Relaxed crystal structures

Ag3Sb4Te8 (C2/m), relaxed in r2SCAN+rVV10:
{"group": "C2/m", "cell": {"a": 11.987, "b": 12.041, "c": 8.497, "beta": 134.65}, "sites": [["Ag", "2a", 0, 0, 0], ["Ag", "4e", 0.25, 0.25, 0], ["Sb", "2b", 0, 0.5, 0], ["Sb", "2c", 0, 0, 0.5], ["Sb", "4f", 0.25, 0.25, 0.5], ["Te", "4g", 0, 0.246, 0], ["Te", "4h", 0, 0.254, 0.5], ["Te", "4i", 0.248, 0, 0.0053], ["Te", "4i", 0.2525, 0, 0.492]]}

Ag2CdGeTeSe3 (P1), relaxed in r2SCAN+rVV10:
{"group": "P1", "cell": {"a": 6.035, "b": 6.193, "c": 7.184, "alpha": 65, "beta": 64.79, "gamma": 89.61}, "sites": [["Ag", "1a", 0, 0, 0], ["Ag", "1a", 0.5997, 0.2509, 0.556], ["Cd", "1a", 0.1795, 0.7066, 0.5162], ["Ge", "1a", 0.4579, 0.4888, 0.0181], ["Te", "1a", 0.0587, 0.1452, 0.2914], ["Se", "1a", 0.5813, 0.6311, 0.2261], ["Se", "1a", 0.3377, 0.8108, 0.7711], ["Se", "1a", 0.7818, 0.3476, 0.7931]]}

AgCdAlTe3 (C2221), relaxed in r2SCAN+rVV10:
{"group": "C222_1", "cell": {"a": 18.56, "b": 6.447, "c": 6.338}, "sites": [["Ag", "4a", 0.0816, 0, 0], ["Al", "4a", 0.4204, 0, 0], ["Cd", "4a", 0.7435, 0, 0], ["Te", "4b", 0, 0.7327, 0.25], ["Te", "8c", 0.1601, 0.2535, 0.2704]]}
